Relaxed surfaces of Ir2SnSTe2 (Pc)

Miller indices refer to the conventional cell with roughly a = 6.3 Å, b = 6.3 Å, c = 6.3 Å, beta = 90.3°. A slab's termination, or an adsorbate's site, needn't be the most stable one. Unless it was free, the lattice is the bulk crystal's, which may come from another functional.

A (010) slab with C added as an adsorbate (1 C, 8 Ir, 4 S, 4 Sn and 8 Te atoms), relaxed in RPBE with the first 16 atoms held:
25
Lattice="6.3617 0 0 -0.0511 6.3714 0 0 0 25.4718" pbc="T T F"
Te 5.378 2.494 5.816
S 2.261 3.918 6.162
Ir 3.098 1.76 6.788
Ir 0.075 4.658 6.847
Te 0.783 0.773 7.409
Sn 3.897 5.598 7.412
Te 0.906 3.958 9.134
Sn 3.976 2.397 9.186
Ir 0.102 1.57 9.893
Ir 3.159 4.862 9.996
S 2.459 0.837 10.644
Te 5.552 5.593 10.701
Te 5.578 2.408 12.271
S 2.434 4.023 12.328
Ir 3.184 1.676 12.976
Ir 0.076 4.756 13.078
Sn 3.94 5.598 13.765
Te 0.902 0.805 13.87
Sn 3.801 2.478 15.549
Te 0.713 4.111 15.59
Ir 3.036 5.051 16.186
Ir 6.34 1.691 16.627
S 2.319 0.861 16.974
Te 5.294 5.636 17.262
C 5.817 2.403 18.104

A (010) slab with C added as an adsorbate (1 C, 8 Ir, 4 S, 4 Sn and 8 Te atoms), relaxed in RPBE with the first 16 atoms held:
25
Lattice="6.3617 0 0 -0.0511 6.3714 0 0 0 25.4718" pbc="T T F"
Te 5.378 2.494 5.816
S 2.261 3.918 6.162
Ir 3.098 1.76 6.788
Ir 0.075 4.658 6.847
Te 0.783 0.773 7.409
Sn 3.897 5.598 7.412
Te 0.906 3.958 9.134
Sn 3.976 2.397 9.186
Ir 0.102 1.57 9.893
Ir 3.159 4.862 9.996
S 2.459 0.837 10.644
Te 5.552 5.593 10.701
Te 5.578 2.408 12.271
S 2.434 4.023 12.328
Ir 3.184 1.676 12.976
Ir 0.076 4.756 13.078
Sn 3.949 5.597 13.762
Te 0.925 0.777 13.894
Sn 3.95 2.505 15.454
Te 0.653 3.977 15.601
Ir 0.133 1.536 16.207
Ir 2.944 5.082 16.196
C 3.295 0.804 16.78
S 1.784 0.472 17.486
Te 5.001 6.141 17.512

A (010) slab with C added as an adsorbate (1 C, 8 Ir, 4 S, 4 Sn and 8 Te atoms, net moment 0.2 μB), relaxed in RPBE with the first 16 atoms held:
25
Lattice="6.3617 0 0 -0.0511 6.3714 0 0 0 25.4718" pbc="T T F"
Te 5.378 2.494 5.816
S 2.261 3.918 6.162
Ir 3.098 1.76 6.788
Ir 0.075 4.658 6.847
Te 0.783 0.773 7.409
Sn 3.897 5.598 7.412
Te 0.906 3.958 9.134
Sn 3.976 2.397 9.186
Ir 0.102 1.57 9.893
Ir 3.159 4.862 9.996
S 2.459 0.837 10.644
Te 5.552 5.593 10.701
Te 5.578 2.408 12.271
S 2.434 4.023 12.328
Ir 3.184 1.676 12.976
Ir 0.076 4.756 13.078
Sn 3.965 5.542 13.738
Te 0.901 0.801 13.853
Sn 3.989 2.157 15.505
Te 0.646 4.051 15.627
Ir 0.132 1.551 16.196
Ir 3.052 5.068 16.405
S 2.275 0.885 17.038
C 3.391 3.676 17.416
Te 5.457 5.895 17.41

A (010) slab with C added as an adsorbate (1 C, 8 Ir, 4 S, 4 Sn and 8 Te atoms), relaxed in RPBE with the first 16 atoms held:
25
Lattice="6.3617 0 0 -0.0511 6.3714 0 0 0 25.4718" pbc="T T F"
Te 5.378 2.494 5.816
S 2.261 3.918 6.162
Ir 3.098 1.76 6.788
Ir 0.075 4.658 6.847
Te 0.783 0.773 7.409
Sn 3.897 5.598 7.412
Te 0.906 3.958 9.134
Sn 3.976 2.397 9.186
Ir 0.102 1.57 9.893
Ir 3.159 4.862 9.996
S 2.459 0.837 10.644
Te 5.552 5.593 10.701
Te 5.578 2.408 12.271
S 2.434 4.023 12.328
Ir 3.184 1.676 12.976
Ir 0.076 4.756 13.078
Te 0.9 0.781 13.848
Sn 3.938 5.622 13.768
Sn 4.072 2.577 15.418
Te 0.732 4.002 15.629
Ir 0.295 1.484 16.234
Ir 2.979 5.218 16.237
C 2.01 0.423 16.844
Te 5.258 5.823 17.234
S 1.777 1.329 18.231

A (010) slab (8 Ir, 4 S, 4 Sn and 8 Te atoms), relaxed in RPBE with the first 16 atoms held:
24
Lattice="6.3617 0 0 -0.0511 6.3714 0 0 0 25.4718" pbc="T T F"
Te 5.378 2.494 5.816
S 2.261 3.918 6.162
Ir 3.098 1.76 6.788
Ir 0.075 4.658 6.847
Te 0.783 0.773 7.409
Sn 3.897 5.598 7.412
Te 0.906 3.958 9.134
Sn 3.976 2.397 9.186
Ir 0.102 1.57 9.893
Ir 3.159 4.862 9.996
S 2.459 0.837 10.644
Te 5.552 5.593 10.701
Te 5.578 2.408 12.271
S 2.434 4.023 12.328
Ir 3.184 1.676 12.976
Ir 0.076 4.756 13.078
Te 0.929 0.773 13.836
Sn 3.949 5.582 13.786
Sn 3.92 2.411 15.561
Te 0.756 3.958 15.563
Ir 0.103 1.471 16.127
Ir 3.072 4.94 16.186
S 2.285 0.727 16.803
Te 5.355 5.676 17.156
